Relaxed surfaces of SiRu6W (P-6m2)

Miller indices refer to the conventional cell with roughly a = 5.4 Å, c = 4.3 Å. A slab's termination, or an adsorbate's site, needn't be the most stable one. Unless it was free, the lattice is the bulk crystal's, which may come from another functional.

A (0001) slab (18 Ru, 3 Si and 3 W atoms, net moment 4.2 μB), relaxed in r2SCAN with the first 8 atoms held:
24
Lattice="5.4478 0 0 -2.7239 4.718 0 0 0 25.4088" pbc="T T F"
Ru 0 1.527 11.638
W 2.724 1.573 11.638
Ru -1.402 3.955 11.638
Ru 1.402 3.955 11.638
Si 0 0 13.771
Ru 2.724 0 13.771
Ru -1.362 2.359 13.771
Ru 1.362 2.359 13.771
Ru 0 1.57 7.423
Ru -1.364 3.933 7.423
Ru 1.364 3.933 7.423
W 2.724 1.573 7.518
Si 0 0 9.411
Ru 2.724 0.008 9.507
Ru 1.369 2.355 9.507
Ru 4.079 2.355 9.507
Ru 0 1.535 15.908
W 2.724 1.573 15.939
Ru -1.394 3.95 15.908
Ru 1.394 3.95 15.908
Si 0 0 17.967
Ru -1.357 2.362 17.974
Ru 1.357 2.362 17.974
Ru 0 4.713 17.974

A (10-10) slab (18 Ru, 3 Si and 3 W atoms, net moment 1.1 μB), relaxed in r2SCAN with the first 8 atoms held:
24
Lattice="4.2675 0 0 0 5.4478 0 0 0 27.2981" pbc="T T F"
Ru 0 1.362 12.088
Ru 0 4.086 12.088
W 2.134 0 12.874
Ru 2.134 2.724 12.92
Ru 0 0 14.446
Si 0 2.724 14.447
Ru 2.134 1.402 15.21
Ru 2.134 4.046 15.21
Ru 0 1.309 7.51
Ru 0 4.139 7.51
Ru 2.134 0 8.206
W 2.134 2.724 8.198
Ru 0 2.724 9.714
Si 0 0 9.848
Ru 2.134 1.345 10.461
Ru 2.134 4.103 10.461
Ru 0 1.374 16.819
Ru 0 4.074 16.819
Ru 2.134 0 17.608
W 2.134 2.724 17.616
Si 0 0 19.043
Ru 0 2.724 19.223
Ru 2.134 1.313 19.809
Ru 2.134 4.135 19.809

A (20-21) slab (30 Ru, 5 Si and 5 W atoms, net moment 2.7 μB), relaxed in r2SCAN with the first 8 atoms held:
40
Lattice="5.4478 0 0 2.7239 9.7522 0 0 0 23.3625" pbc="T T F"
W 2.724 2.628 11.519
Ru 4.046 7.515 11.499
Ru 6.849 7.515 11.499
Ru 5.448 2.606 11.559
Si 0 0 11.863
Ru 2.724 0 11.863
Ru 1.362 4.876 11.863
Ru 4.086 4.876 11.863
Ru 2.724 4.645 7.371
Ru 4.146 9.746 7.434
Ru 6.75 9.746 7.434
W 5.448 5.022 7.561
Ru 5.448 2.303 7.689
Ru 4.007 7.062 7.815
Ru 6.889 7.062 7.815
Si 2.724 2.119 7.853
Ru 1.397 3.785 9.438
Ru 4.051 3.785 9.438
W 5.448 8.678 9.426
Ru 2.724 8.649 9.51
Ru 1.357 1.149 9.746
Ru 4.091 1.149 9.746
Si 2.724 5.986 9.826
Ru 5.448 6.035 9.81
Ru 1.302 1.495 13.646
Ru 4.145 1.495 13.646
Ru 5.448 6.307 13.632
W 2.724 6.374 13.616
Si 5.448 3.788 13.792
Ru 2.724 3.771 13.943
Ru 4.079 8.645 13.917
Ru 6.817 8.645 13.917
W 5.448 0.25 15.582
Ru 4.156 5.284 15.631
Ru 6.74 5.284 15.631
Ru 2.724 0.414 15.714
Ru 1.26 2.691 15.819
Ru 4.187 2.691 15.819
Si 5.448 7.655 15.802
Ru 2.724 7.439 15.957

A (30-31) slab (42 Ru, 7 Si and 7 W atoms, net moment 5.4 μB), relaxed in r2SCAN with the first 24 atoms held:
56
Lattice="5.4478 0 0 2.7239 13.6442 0 0 0 24.3317" pbc="T T F"
W 2.724 6.55 10.321
Ru 4.086 8.824 10.321
Ru 6.81 8.824 10.321
Ru 5.448 6.534 10.364
Ru 1.322 1.738 11.038
Ru 4.126 1.738 11.038
Ru 2.724 4.004 11.059
Si 5.448 4.004 11.059
Ru 5.448 10.539 11.84
W 2.724 10.554 11.797
Ru 4.086 12.828 11.797
Ru 6.81 12.828 11.797
Ru 1.322 5.742 12.513
Ru 4.126 5.742 12.513
Ru 2.724 8.009 12.534
Si 5.448 8.009 12.535
Ru 2.724 0.899 13.316
W 5.448 0.915 13.273
Ru 1.362 3.189 13.273
Ru 4.086 3.189 13.273
Ru 4.126 9.747 13.989
Ru 6.77 9.747 13.989
Ru 2.724 12.013 14.01
Si 5.448 12.013 14.01
Ru 2.724 11.878 7.39
Ru 1.278 0.671 7.573
Ru 4.17 0.671 7.573
W 5.448 12.283 7.557
Ru 5.448 9.638 8.076
Ru 4.007 7.371 8.168
Ru 6.889 7.371 8.168
Si 2.724 9.527 8.301
W 2.724 2.554 8.875
Ru 5.448 2.553 8.889
Ru 1.319 4.805 8.911
Ru 4.129 4.805 8.911
Ru 2.724 0.009 9.637
Ru 4.065 11.364 9.575
Ru 6.831 11.364 9.575
Si 2.724 13.561 9.644
Ru 2.724 4.916 14.742
Ru 4.099 7.219 14.716
Ru 6.796 7.219 14.715
W 5.448 4.96 14.789
Ru 1.389 0.161 15.42
Ru 4.058 0.161 15.42
Si 2.725 2.42 15.402
Ru 5.447 2.37 15.547
W 5.448 8.871 16.128
Ru 4.152 11.212 16.051
Ru 6.743 11.212 16.052
Ru 2.724 8.958 16.247
Si 2.721 6.481 16.738
Ru 1.422 4.184 16.821
Ru 4.026 4.187 16.821
Ru 5.449 6.421 16.917
